Relaxed point defects in W2Se13Bi3Al3 (P312)

Each is one defect in a periodic cell, named by the atoms that it adds and removes. Nearby atoms may have rearranged, and its site needn't be the most stable one. Unless it was free, the lattice is the bulk crystal's, which may come from another functional.

One Bi vacancy (Al18Bi17Se78W12, charge -1), relaxed in r2SCAN+rVV10:
125
Lattice="9.9943 5.7702 0 0 11.5404 0 0 0 26.6217" pbc="T T T"
W -0.001 0.001 0.04
W 1.673 2.883 0.034
W 4.99 2.884 0.034
W 3.332 5.771 0.032
W 6.665 5.777 0.036
W 1.665 8.657 0.046
W 4.998 8.654 0.043
W 8.324 8.651 0.034
W 3.331 11.54 0.047
W 6.664 11.541 0.036
W 9.993 11.547 0.032
W 8.334 14.424 0.038
Se 1.66 0.964 1.698
Se 0 3.849 1.67
Se 6.66 3.849 1.675
Se 3.33 3.852 1.69
Se 1.666 6.729 1.692
Se 4.994 6.729 1.693
Se 8.33 6.733 1.697
Se 3.333 9.615 1.705
Se 6.664 9.619 1.693
Se 5 12.505 1.694
Se 8.328 12.502 1.693
Se 9.991 15.392 1.702
Se 3.345 13.468 4.993
Se 3.306 5.795 5.085
Se 6.641 7.681 5.072
Se 9.967 9.578 5.104
Se 6.652 11.493 5.08
Se 9.989 13.444 5.12
Se 6.704 15.359 5.131
Se 0.155 11.521 5.218
Se 3.161 9.873 5.372
Bi 2.248 3.703 6.695
Bi 5.54 5.746 6.712
Bi 5.426 13.394 6.707
Bi 8.939 7.58 6.764
Bi 2.24 7.791 6.798
Bi 5.435 9.613 6.76
Bi 8.873 11.516 6.85
Bi 8.973 15.446 6.803
Se 1.075 1.947 8.919
Se 4.44 3.834 8.87
Se 1.1 5.758 8.897
Se 7.774 5.758 8.896
Se 4.44 7.69 8.906
Se 7.769 9.611 8.929
Se 4.491 11.518 8.944
Se 7.771 13.452 8.897
Se 1.085 9.554 8.987
Al 0.031 3.776 10.434
Al 6.595 11.528 10.445
Al 3.305 5.755 10.502
Al 0.026 7.727 10.466
Al 6.673 7.708 10.531
Al 3.334 9.582 10.504
Al 3.337 13.458 10.464
Al 6.67 15.354 10.5
Al 9.974 17.289 10.498
Se 5.549 5.758 11.64
Se 8.883 11.527 11.609
Se 2.235 3.836 11.681
Se 2.234 7.662 11.714
Se 8.878 7.674 11.704
Se 5.548 9.597 11.714
Se 2.222 11.536 11.658
Se 5.545 13.473 11.688
Se 8.859 15.382 11.71
Se 1.109 1.916 14.884
Se 4.44 3.842 14.891
Se 1.104 5.763 14.884
Se 7.767 5.766 14.892
Se 4.442 7.685 14.889
Se 1.108 9.611 14.884
Se 7.771 9.613 14.883
Se 4.438 11.536 14.887
Se 7.772 13.453 14.881
Al 3.329 1.923 16.04
Al 3.327 5.769 16.039
Al 6.662 7.696 16.041
Al 3.329 9.614 16.041
Al 9.991 9.614 16.039
Al 6.663 11.538 16.037
Al 9.991 13.461 16.035
Al 6.663 15.381 16.042
Al 9.993 17.309 16.038
Se 2.214 3.841 17.7
Se 5.552 5.761 17.708
Se 2.222 7.691 17.699
Se 8.887 7.693 17.701
Se 5.548 9.612 17.699
Se 2.221 11.53 17.701
Se 8.884 11.53 17.701
Se 5.554 13.46 17.701
Se 8.879 15.379 17.698
Bi 1.126 1.952 19.812
Bi 4.45 3.881 19.809
Bi 1.123 5.81 19.808
Bi 7.787 5.807 19.808
Bi 4.457 7.724 19.808
Bi 7.782 9.65 19.809
Bi 1.118 9.651 19.812
Bi 4.453 11.58 19.812
Bi 7.788 13.493 19.809
Se 0.01 0.027 21.521
Se 3.342 1.951 21.525
Se 0.012 3.876 21.498
Se 6.674 3.875 21.498
Se 3.342 5.799 21.518
Se 0.009 7.721 21.523
Se 6.673 7.719 21.522
Se 3.341 9.645 21.501
Se 6.673 11.568 21.52
Se 3.331 3.849 24.995
Se 6.663 3.848 25.015
Se 1.666 6.739 25.001
Se 4.997 6.736 25.001
Se 8.33 6.731 24.999
Se 0.002 9.619 25.006
Se 3.33 9.618 25.024
Se 6.659 9.618 25.003
Se 9.993 9.617 25.013
Se 1.667 12.498 25.005
Se 4.993 12.499 25.004
Se 8.325 12.505 24.999

One Bi vacancy (Al18Bi17Se78W12, charge -2, atomic moments summing to 0.7 μB), relaxed in r2SCAN+rVV10:
125
Lattice="9.9943 5.7702 0 0 11.5404 0 0 0 26.6217" pbc="T T T"
W 1.67 2.886 0.071
W 4.988 2.887 0.073
W 3.33 5.772 0.07
W 6.661 5.78 0.071
W 9.991 5.774 0.074
W 1.661 8.661 0.078
W 4.995 8.658 0.076
W 8.321 8.655 0.069
W 3.328 11.545 0.08
W 6.661 11.545 0.072
W 9.991 11.55 0.068
W 8.331 14.427 0.073
Se 1.659 0.966 1.737
Se 3.327 3.853 1.734
Se 6.659 3.852 1.714
Se 1.664 6.734 1.731
Se 4.992 6.733 1.732
Se 8.327 6.736 1.735
Se 3.329 9.619 1.735
Se 6.66 9.621 1.732
Se 9.991 9.622 1.708
Se 4.996 12.506 1.736
Se 8.325 12.505 1.731
Se 9.99 15.394 1.738
Se 3.319 13.414 5.019
Se 3.299 5.765 5.111
Se 6.641 7.658 5.095
Se 9.966 9.577 5.126
Se 6.659 11.487 5.094
Se 9.98 13.414 5.116
Se 0.186 11.503 5.24
Se 6.685 15.341 5.164
Se 3.142 9.889 5.388
Bi 2.247 3.679 6.716
Bi 5.41 13.378 6.723
Bi 5.529 5.733 6.765
Bi 8.95 7.566 6.769
Bi 2.228 7.788 6.795
Bi 5.425 9.608 6.769
Bi 8.984 15.426 6.799
Bi 8.869 11.506 6.862
Se 1.087 1.923 8.941
Se 4.439 3.824 8.883
Se 1.111 5.739 8.895
Se 7.771 5.747 8.9
Se 4.435 7.685 8.907
Se 7.767 9.593 8.928
Se 7.755 13.45 8.897
Se 1.09 9.561 8.991
Se 4.471 11.511 8.961
Al 0.02 3.776 10.444
Al 3.304 5.738 10.502
Al 0.019 7.712 10.467
Al 6.67 7.694 10.526
Al 3.324 9.587 10.51
Al 6.603 11.516 10.459
Al 3.321 13.425 10.481
Al 6.661 15.34 10.499
Al 9.987 17.278 10.505
Se 5.546 5.746 11.649
Se 8.88 11.518 11.624
Se 2.234 3.822 11.69
Se 2.234 7.648 11.713
Se 8.872 7.661 11.709
Se 5.546 9.58 11.721
Se 2.215 11.519 11.699
Se 5.539 13.462 11.698
Se 8.851 15.369 11.711
Se 1.114 1.928 14.849
Se 1.111 5.773 14.846
Se 1.113 9.622 14.849
Se 7.777 9.624 14.845
Se 7.775 13.466 14.844
Se 4.445 3.854 14.851
Se 7.773 5.776 14.852
Se 4.446 7.696 14.851
Se 4.444 11.546 14.851
Al 0.002 0.008 15.996
Al 3.336 1.933 15.996
Al 0.002 3.855 15.996
Al 6.667 3.851 15.998
Al 3.332 5.778 15.996
Al 0.001 7.699 15.991
Al 6.667 7.706 15.995
Al 3.336 9.623 15.998
Al 6.668 11.548 15.994
Se 2.224 3.856 17.666
Se 5.559 5.777 17.671
Se 2.229 7.704 17.665
Se 8.893 7.706 17.666
Se 5.556 9.627 17.665
Se 2.228 11.546 17.667
Se 8.89 11.547 17.666
Se 5.561 13.475 17.667
Se 8.887 15.396 17.664
Bi 1.131 1.96 19.765
Bi 4.455 3.884 19.763
Bi 1.126 5.809 19.764
Bi 7.789 5.81 19.762
Bi 4.462 7.731 19.762
Bi 1.124 9.657 19.765
Bi 7.786 9.655 19.764
Bi 4.457 11.581 19.765
Bi 7.792 13.501 19.765
Se 0.017 0.041 21.479
Se 3.35 1.962 21.483
Se 0.016 3.886 21.464
Se 6.679 3.887 21.463
Se 3.349 5.812 21.477
Se 0.018 7.733 21.482
Se 6.681 7.733 21.48
Se 3.347 9.657 21.465
Se 6.679 11.581 21.479
Se 1.664 0.962 25.04
Se 3.329 3.851 25.034
Se 6.659 3.85 25.049
Se 1.664 6.74 25.038
Se 4.994 6.738 25.037
Se 8.327 6.734 25.035
Se 6.656 9.622 25.038
Se 9.992 9.62 25.046
Se 4.991 12.504 25.041
Se 8.323 12.507 25.035
Se 9.993 15.393 25.04
Se 3.328 9.622 25.053

One W vacancy (Al18Bi18Se78W11, charge -4, atomic moments summing to 1.8 μB), loosely relaxed in r2SCAN+rVV10:
125
Lattice="9.9943 5.7702 0 0 11.5404 0 0 0 26.6217" pbc="T T T"
W 3.523 5.757 0.017
W 6.782 5.79 0.008
W 1.735 8.588 0.011
W 5.097 8.635 0.01
W 8.296 8.7 0.035
W 0.115 11.434 -0.002
W 6.715 11.544 0.019
W 8.425 14.38 0.016
W 5.127 14.462 0.002
W 9.937 11.585 0.058
Se 0.078 3.818 1.622
Se 3.472 3.881 1.646
Se 1.764 6.647 1.65
Se 8.471 6.726 1.643
Se 3.4 9.552 1.648
Se 1.733 12.44 1.609
Se 5.009 12.515 1.635
Se 6.781 15.402 1.649
Se 5.136 6.74 1.686
Se 0.09 9.547 1.68
Se 6.684 9.644 1.71
Se 8.324 12.515 1.732
Se 9.823 9.661 4.44
Se 3.246 1.91 5.032
Se 3.247 5.748 5.015
Se 6.586 7.689 5.002
Se 6.528 11.565 5.011
Se 9.97 13.489 4.968
Se 9.977 17.273 4.978
Se 6.599 3.836 5.07
Se 3.295 9.597 5.073
Bi 8.895 11.412 6.449
Bi 8.922 7.792 6.534
Bi 1.98 3.81 6.655
Bi 5.472 5.759 6.733
Bi 2.164 7.651 6.723
Bi 2.165 11.525 6.723
Bi 8.833 15.378 6.747
Bi 5.527 9.599 6.76
Bi 5.468 13.468 6.776
Se 4.428 3.892 8.847
Se 7.763 5.813 8.775
Se 4.39 7.747 8.826
Se 7.764 9.622 8.832
Se 4.404 11.542 8.836
Se 7.761 13.445 8.781
Se 1.128 1.938 8.897
Se 1.104 5.787 8.878
Se 1.069 9.637 8.857
Al 6.611 3.861 10.389
Al 6.66 7.719 10.437
Al 6.654 11.535 10.449
Al 3.277 1.92 10.499
Al 3.277 5.765 10.476
Al 3.31 9.609 10.505
Al 9.986 9.613 10.47
Al 9.972 13.456 10.465
Al 9.978 17.294 10.472
Se 5.532 5.807 11.601
Se 8.863 7.687 11.632
Se 5.544 9.627 11.637
Se 8.859 11.54 11.637
Se 5.534 13.464 11.607
Se 8.824 15.382 11.609
Se 2.201 3.853 11.679
Se 2.195 7.704 11.662
Se 2.199 11.521 11.675
Se 1.094 1.906 14.854
Se 4.468 3.864 14.911
Se 7.749 5.744 14.922
Se 1.111 5.762 14.96
Se 4.413 7.744 14.97
Se 1.061 9.564 15.003
Se 7.762 9.611 14.964
Se 4.474 11.546 15.003
Se 7.778 13.432 14.999
Al 3.293 1.956 16.054
Al 0.012 3.816 16.112
Al 3.349 5.791 16.125
Al 9.986 5.801 16.091
Al 6.649 7.68 16.126
Al 6.661 15.385 16.113
Al 3.302 9.635 16.228
Al 6.693 11.517 16.206
Al 9.99 13.402 16.21
Se 2.262 3.737 17.626
Se 5.519 5.787 17.715
Se 8.896 7.616 17.657
Se 2.205 11.446 17.695
Se 2.181 7.595 17.833
Se 5.576 9.596 17.828
Se 8.898 11.478 17.785
Se 5.559 13.493 17.789
Se 8.802 15.374 17.796
Bi 0.996 2.204 19.76
Bi 4.381 11.609 19.81
Bi 7.78 13.464 19.841
Bi 4.397 3.906 19.889
Bi 7.777 5.848 19.881
Bi 4.407 7.728 19.867
Bi 1.063 9.684 19.862
Bi 0.999 5.593 20.309
Bi 7.943 9.652 20.31
Se 3.231 2.007 21.508
Se 6.652 3.873 21.501
Se 9.984 5.896 21.519
Se 3.299 9.673 21.518
Se 6.511 11.655 21.611
Se 3.384 5.795 21.699
Se 6.606 7.669 21.681
Se 9.932 13.606 21.657
Se 9.765 9.887 22.388
Se 3.477 3.871 24.994
Se 1.739 6.622 25.026
Se 5.13 6.735 24.959
Se 8.47 6.748 25
Se 0.087 9.532 24.958
Se 3.402 9.534 24.978
Se 6.711 9.64 24.953
Se 1.735 12.381 24.955
Se 5.027 12.51 24.993
Se 8.36 12.485 24.951
Se 6.797 15.397 24.986
Se 0.164 3.787 25.248
W 3.381 11.45 26.615

One W vacancy (Al18Bi18Se78W11, charge -2), relaxed in r2SCAN+rVV10:
125
Lattice="9.9943 5.7702 0 0 11.5404 0 0 0 26.6217" pbc="T T T"
W 6.733 5.784 0.001
W 1.687 8.584 -0.001
W 5.03 8.642 0.005
W 8.313 8.696 0.015
W 3.25 11.402 0.017
W 6.644 11.55 0
W 0.007 11.492 0.063
Se 3.36 3.818 1.525
Se 0.04 3.825 1.575
Se 1.687 6.641 1.617
Se 5.026 6.706 1.639
Se 4.919 12.551 1.596
Se 6.741 15.406 1.645
Se 8.367 6.752 1.678
Se 0.022 9.539 1.666
Se 3.344 9.512 1.665
Se 6.642 9.646 1.673
Se 1.674 12.327 1.748
Se 8.299 12.493 1.664
Se 9.941 9.592 4.837
Se 3.307 5.737 4.935
Se 6.626 7.657 4.95
Se 3.315 13.423 4.944
Se 9.99 17.262 4.93
Se 3.318 9.587 5.003
Se 6.619 11.514 4.973
Se 9.976 13.433 4.957
Se 6.632 15.356 5
Bi 2.162 3.807 6.59
Bi 8.875 7.667 6.593
Bi 8.87 11.485 6.621
Bi 5.514 5.741 6.667
Bi 2.199 7.648 6.664
Bi 5.542 9.578 6.682
Bi 2.195 11.516 6.658
Bi 5.517 13.434 6.686
Bi 8.869 15.361 6.664
Se 1.097 1.922 8.795
Se 4.415 3.851 8.771
Se 1.104 5.765 8.792
Se 7.752 5.767 8.768
Se 4.419 7.702 8.797
Se 1.098 9.61 8.787
Se 7.768 9.607 8.788
Se 4.426 11.527 8.779
Se 7.767 13.447 8.763
Al 3.309 1.916 10.413
Al 6.646 3.848 10.394
Al 3.308 5.764 10.421
Al 6.655 7.689 10.417
Al 3.323 9.603 10.431
Al 9.987 9.603 10.414
Al 6.662 11.528 10.409
Al 9.988 13.451 10.408
Al 9.989 17.301 10.412
Se 2.211 3.839 11.598
Se 5.537 5.768 11.583
Se 2.207 7.69 11.603
Se 8.875 7.681 11.591
Se 5.548 9.616 11.595
Se 2.214 11.532 11.595
Se 8.877 11.534 11.588
Se 5.543 13.461 11.568
Se 8.868 15.379 11.575
Se 1.112 1.939 15.02
Se 4.446 3.861 15.024
Se 1.117 5.787 15.03
Se 7.77 5.786 15.019
Se 4.441 7.714 15.044
Se 1.106 9.633 15.039
Se 7.776 9.628 15.034
Se 7.774 13.471 15.023
Se 4.441 11.553 15.051
Al 3.326 1.951 16.205
Al 0.009 3.864 16.207
Al 6.67 3.862 16.189
Al 3.337 5.783 16.208
Al 9.989 5.799 16.2
Al 6.669 7.708 16.213
Al 3.323 9.634 16.226
Al 6.672 11.551 16.211
Al 9.993 13.475 16.203
Se 2.22 3.859 17.826
Se 5.554 5.785 17.833
Se 8.888 7.702 17.829
Se 2.207 11.564 17.846
Se 8.893 11.551 17.833
Se 5.559 13.486 17.838
Se 8.867 15.404 17.825
Se 2.216 7.712 17.853
Se 5.565 9.631 17.858
Bi 1.109 9.673 19.947
Bi 4.442 11.593 19.934
Bi 7.792 13.499 19.937
Bi 1.106 2.003 20.031
Bi 4.443 3.888 19.965
Bi 1.12 5.797 20.027
Bi 7.792 5.819 19.958
Bi 4.449 7.726 19.957
Bi 7.805 9.663 20.002
Se 6.676 3.88 21.619
Se 3.335 9.667 21.618
Se 6.655 11.597 21.647
Se 0.009 0.043 21.683
Se 3.351 1.964 21.677
Se 3.364 5.805 21.691
Se 6.672 7.731 21.665
Se 0.006 7.752 21.667
Se 9.98 9.682 21.786
Se 3.489 3.926 24.873
Se 1.664 6.679 24.948
Se 8.291 12.499 24.947
Se 5.075 6.749 24.956
Se 8.411 6.753 25
Se 3.349 9.535 24.974
Se 0.034 9.602 24.984
Se 6.653 9.642 24.962
Se 4.914 12.54 25.026
Se 6.759 15.422 24.96
Se 0.036 3.815 25.05
Se 1.704 12.495 25.102
W 5.073 3.017 26.606
W 3.383 5.781 26.558
W 9.94 11.524 26.608
W 8.359 14.396 26.617

One W vacancy (Al18Bi18Se78W11, charge -3, atomic moments summing to 0.8 μB), relaxed in r2SCAN+rVV10:
125
Lattice="9.9943 5.7702 0 0 11.5404 0 0 0 26.6217" pbc="T T T"
W 5.099 3.003 0.009
W 3.44 5.798 0.014
W 6.757 5.777 0.005
W 1.717 8.585 0.002
W 5.078 8.638 0.002
W 8.33 8.655 0
W 6.682 11.54 0.003
W 9.979 11.546 0.006
W 8.398 14.374 0.004
Se 0.122 3.786 1.533
Se 1.708 6.666 1.649
Se 3.385 9.525 1.649
Se 1.703 12.422 1.601
Se 4.951 12.535 1.6
Se 3.467 3.894 1.657
Se 5.095 6.738 1.67
Se 8.415 6.736 1.652
Se 0.057 9.557 1.661
Se 6.697 9.635 1.667
Se 8.33 12.48 1.677
Se 6.784 15.402 1.651
Se 9.907 9.627 4.609
Se 3.296 5.761 4.88
Se 6.61 7.679 4.9
Se 6.589 11.537 4.923
Se 3.293 13.423 4.897
Se 9.972 13.46 4.898
Se 9.991 17.279 4.879
Se 6.611 3.832 4.96
Se 3.302 9.602 4.962
Bi 2.102 3.823 6.493
Bi 8.884 7.725 6.498
Bi 8.877 11.467 6.503
Bi 5.495 5.761 6.622
Bi 2.19 7.659 6.615
Bi 5.527 9.595 6.635
Bi 2.183 11.529 6.622
Bi 5.495 13.454 6.647
Bi 8.856 15.38 6.614
Se 4.398 3.872 8.711
Se 7.749 5.793 8.701
Se 4.401 7.727 8.745
Se 7.755 9.62 8.744
Se 4.415 11.539 8.737
Se 7.758 13.458 8.707
Se 1.098 1.938 8.759
Se 1.095 5.778 8.757
Se 1.082 9.627 8.751
Al 6.63 3.858 10.32
Al 3.286 1.927 10.366
Al 3.286 5.777 10.366
Al 9.976 5.767 10.36
Al 6.649 7.708 10.357
Al 3.311 9.615 10.388
Al 9.977 9.617 10.36
Al 6.648 11.542 10.356
Al 9.973 13.465 10.361
Se 5.525 5.784 11.519
Se 8.864 7.691 11.541
Se 8.862 11.546 11.543
Se 5.526 13.476 11.515
Se 8.845 15.392 11.526
Se 2.201 3.853 11.557
Se 2.193 7.704 11.562
Se 5.538 9.628 11.551
Se 2.2 11.54 11.556
Se 1.101 1.928 15.053
Se 4.442 3.857 15.059
Se 1.109 5.777 15.075
Se 7.758 5.777 15.055
Se 4.423 7.718 15.089
Se 1.093 9.622 15.105
Se 7.762 9.621 15.075
Se 4.429 11.55 15.108
Se 7.767 13.458 15.071
Al 3.309 1.959 16.246
Al 6.662 3.854 16.231
Al 9.971 5.801 16.249
Al 3.331 5.78 16.256
Al 6.654 7.699 16.255
Al 3.315 9.633 16.3
Al 9.993 9.62 16.254
Al 6.665 11.54 16.266
Al 9.983 13.453 16.265
Se 2.216 3.832 17.853
Se 5.538 5.781 17.865
Se 2.196 7.681 17.918
Se 8.881 7.686 17.856
Se 5.557 9.619 17.914
Se 2.189 11.55 17.906
Se 8.883 11.538 17.876
Se 5.554 13.48 17.885
Se 8.841 15.393 17.878
Bi 4.434 3.879 19.999
Bi 7.785 5.808 20.002
Bi 4.432 7.715 20.012
Bi 1.093 9.665 19.99
Bi 4.42 11.587 19.967
Bi 7.782 13.487 19.981
Bi 1.067 2.036 20.118
Bi 1.085 5.75 20.131
Bi 7.829 9.652 20.122
Se 3.346 1.97 21.717
Se 6.665 3.869 21.656
Se 3.358 5.781 21.749
Se 9.985 5.798 21.73
Se 6.654 7.707 21.726
Se 3.317 9.663 21.657
Se 6.627 11.597 21.695
Se 9.984 13.512 21.721
Se 9.938 9.684 22.014
Se 3.439 3.873 25.021
Se 1.711 6.659 24.986
Se 5.088 6.729 24.965
Se 8.408 6.735 24.969
Se 0.053 9.547 24.961
Se 3.385 9.518 24.972
Se 6.695 9.636 24.956
Se 1.699 12.388 24.978
Se 4.953 12.538 25.028
Se 8.332 12.479 24.954
Se 6.778 15.399 24.982
Se 0.12 3.787 25.094
W 3.283 11.405 26.618
W 0.026 11.46 26.614

One W vacancy (Al18Bi18Se78W11, charge -1, atomic moments summing to 0.9 μB), loosely relaxed in r2SCAN+rVV10:
125
Lattice="9.9943 5.7702 0 0 11.5404 0 0 0 26.6217" pbc="T T T"
W 6.732 5.78 -0.001
W 8.312 8.697 0.038
W 3.282 11.436 0.031
W 6.655 11.544 0
W 8.367 14.389 0
W 0.052 11.475 0.079
Se 3.35 3.812 1.506
Se 1.699 6.603 1.578
Se 5.039 6.71 1.635
Se 9.971 9.61 1.631
Se 4.951 12.537 1.618
Se 6.725 15.393 1.635
Se 8.377 6.738 1.679
Se 0.033 9.514 1.678
Se 3.351 9.512 1.655
Se 6.633 9.642 1.677
Se 8.302 12.486 1.674
Se 1.686 12.315 1.781
Se 3.304 5.733 4.981
Se 6.629 7.658 4.991
Se 3.302 9.585 5.037
Se 9.947 9.576 4.965
Se 6.628 11.507 5.007
Se 3.301 13.424 4.986
Se 9.97 13.428 4.997
Se 6.634 15.347 5.034
Se 9.969 17.265 4.99
Bi 2.179 3.806 6.664
Bi 5.515 5.733 6.701
Bi 2.192 7.643 6.705
Bi 8.858 7.65 6.674
Bi 5.528 9.575 6.714
Bi 2.186 11.509 6.701
Bi 8.862 11.493 6.684
Bi 5.51 13.421 6.712
Bi 8.863 15.352 6.71
Se 1.091 1.924 8.822
Se 4.421 3.848 8.808
Se 1.094 5.765 8.819
Se 7.749 5.758 8.808
Se 4.419 7.698 8.818
Se 1.098 9.609 8.814
Se 7.758 9.612 8.823
Se 4.421 11.527 8.812
Se 7.754 13.451 8.812
Al 6.646 3.843 10.443
Al 9.981 13.451 10.449
Al 9.982 17.302 10.449
Al 3.307 1.917 10.452
Al 3.31 5.761 10.453
Al 6.648 7.688 10.455
Al 3.317 9.606 10.459
Al 9.98 9.606 10.451
Al 6.653 11.529 10.454
Se 2.207 3.843 11.627
Se 5.535 5.767 11.619
Se 2.206 7.689 11.627
Se 8.869 7.685 11.622
Se 5.538 9.613 11.628
Se 2.208 11.534 11.624
Se 8.873 11.535 11.627
Se 5.535 13.46 11.611
Se 8.87 15.381 11.614
Se 1.106 1.941 14.993
Se 4.441 3.864 14.997
Se 1.11 5.791 14.999
Se 7.77 5.788 14.994
Se 4.44 7.711 15.007
Se 1.105 9.637 15.004
Se 7.771 9.633 14.995
Se 4.436 11.56 15.011
Se 7.771 13.481 14.991
Al 3.323 1.952 16.169
Al 0 3.868 16.169
Al 6.665 3.867 16.161
Al 3.331 5.788 16.171
Al 9.989 5.798 16.167
Al 6.666 7.714 16.171
Al 3.326 9.636 16.177
Al 6.667 11.559 16.166
Al 9.99 13.483 16.165
Se 2.214 3.865 17.799
Se 5.556 5.785 17.806
Se 2.222 7.72 17.813
Se 8.883 7.711 17.802
Se 5.556 9.641 17.81
Se 2.21 11.562 17.815
Se 8.883 11.557 17.798
Se 5.557 13.49 17.808
Se 8.871 15.405 17.804
Bi 4.442 3.902 19.92
Bi 1.125 5.825 19.948
Bi 7.792 5.829 19.916
Bi 4.453 7.736 19.908
Bi 1.114 9.676 19.917
Bi 7.792 9.67 19.938
Bi 4.444 11.607 19.907
Bi 7.788 13.514 19.906
Bi 1.115 1.988 19.961
Se 0.011 0.048 21.64
Se 3.343 1.977 21.635
Se 6.668 3.895 21.584
Se 3.35 5.823 21.63
Se 0.007 7.749 21.631
Se 6.673 7.741 21.624
Se 3.343 9.668 21.584
Se 6.662 11.596 21.614
Se 0.004 3.917 21.66
Se 3.527 3.928 24.828
Se 5.104 6.76 24.935
Se 8.283 12.51 24.934
Se 0.022 3.85 25.029
Se 1.679 6.657 24.953
Se 8.436 6.751 25.022
Se 0.043 9.595 24.984
Se 3.348 9.558 24.979
Se 6.671 9.638 24.956
Se 4.942 12.518 25.001
Se 6.765 15.411 24.964
Se 1.703 0.994 25.126
W 3.444 5.744 26.538
W 5.071 2.964 26.59
W 1.689 8.583 26.616
W 5.037 8.642 26.616
W 9.903 11.508 26.588

One interstitial Se atom (Al18Bi18Se79W12, charge -2), loosely relaxed in r2SCAN+rVV10:
127
Lattice="9.9943 5.7702 0 0 11.5404 0 0 0 26.6217" pbc="T T T"
Se 8.552 12.41 1.337
Se 0.198 3.793 1.426
Se 3.538 3.786 1.442
Se 1.844 6.66 1.426
Se 5.195 6.662 1.437
Se 8.507 6.673 1.431
Se 0.165 9.541 1.438
Se 3.522 9.552 1.443
Se 6.859 9.573 1.434
Se 5.202 12.445 1.432
Se 6.866 15.348 1.387
Se 1.854 12.428 1.452
Se 7.477 13.521 3.59
Se 6.575 15.16 5.07
Se 9.833 5.759 5.235
Se 3.181 1.89 5.253
Se 3.236 5.727 5.272
Se 6.499 7.637 5.284
Se 3.184 9.588 5.276
Se 9.812 9.64 5.292
Se 9.915 13.445 5.341
Se 6.464 11.465 5.363
Bi 2.086 3.843 6.926
Bi 8.704 7.669 6.931
Bi 2.06 11.497 6.95
Bi 8.64 15.402 6.928
Bi 2.117 7.648 6.993
Bi 5.393 9.539 7.008
Bi 8.72 11.544 7.021
Bi 5.389 13.501 6.991
Bi 5.47 5.64 7.067
Se 0.974 1.934 9.088
Se 0.978 5.786 9.099
Se 0.988 9.634 9.112
Se 7.628 9.637 9.099
Se 4.27 11.552 9.117
Se 7.606 13.533 9.095
Se 4.228 3.959 9.194
Se 7.587 5.892 9.185
Se 4.265 7.755 9.366
Al 3.182 1.937 10.706
Al 6.514 3.894 10.734
Al 9.876 5.807 10.707
Al 9.864 9.639 10.696
Al 6.511 11.561 10.689
Al 9.875 13.506 10.695
Al 3.227 5.83 10.786
Al 6.483 7.705 10.77
Al 3.218 9.59 10.769
Se 8.749 11.582 11.84
Se 2.065 3.861 11.899
Se 8.772 7.739 11.896
Se 2.091 11.562 11.901
Se 5.419 13.49 11.874
Se 8.76 15.424 11.873
Se 5.444 5.765 11.999
Se 2.019 7.711 11.975
Se 5.466 9.696 11.958
Se 1.063 1.951 14.903
Se 4.392 3.871 14.92
Se 1.057 5.794 14.913
Se 7.73 5.804 14.909
Se 4.393 7.727 14.898
Se 1.065 9.653 14.912
Se 7.733 9.651 14.909
Se 4.39 11.577 14.908
Se 7.726 13.496 14.898
Al 3.285 5.81 16.046
Al 6.617 7.734 16.043
Al 6.618 11.58 16.045
Al 9.949 13.5 16.045
Al 3.279 1.957 16.055
Al 6.623 3.881 16.054
Al 9.952 5.81 16.053
Al 9.954 9.643 16.059
Al 3.292 9.652 16.056
Se 2.182 3.877 17.702
Se 5.528 5.801 17.7
Se 2.205 7.726 17.699
Se 8.864 7.728 17.704
Se 5.515 9.647 17.695
Se 2.196 11.569 17.708
Se 8.859 11.573 17.704
Se 5.537 13.492 17.702
Se 8.849 15.416 17.699
Bi 1.102 1.983 19.803
Bi 4.42 3.911 19.788
Bi 1.099 5.849 19.798
Bi 7.764 5.846 19.797
Bi 4.435 7.752 19.804
Bi 1.086 9.684 19.796
Bi 7.748 9.687 19.792
Bi 4.435 11.617 19.805
Bi 7.767 13.519 19.801
Se 3.324 1.991 21.518
Se 6.643 3.916 21.461
Se 3.323 5.826 21.508
Se 9.983 5.829 21.512
Se 6.658 7.758 21.515
Se 3.312 9.685 21.469
Se 9.971 9.69 21.464
Se 6.654 11.6 21.518
Se 9.989 13.531 21.519
Se 1.877 6.686 24.728
Se 5.172 6.684 24.735
Se 8.532 6.682 24.737
Se 6.85 9.544 24.739
Se 0.207 9.569 24.734
Se 5.169 12.443 24.733
Se 8.521 12.427 24.7
Se 6.85 15.331 24.743
Se 0.213 3.745 24.756
Se 3.519 3.787 24.752
Se 3.527 9.552 24.785
Se 1.855 12.432 24.759
W 0.22 5.686 26.343
W 1.868 2.81 26.416
W 3.525 5.714 26.401
W 6.85 5.733 26.363
W 1.849 8.593 26.408
W 5.195 8.589 26.412
W 8.523 8.595 26.401
W 0.188 11.476 26.407
W 3.522 11.479 26.409
W 6.846 11.474 26.367
W 5.19 14.362 26.392
W 8.53 14.364 26.36
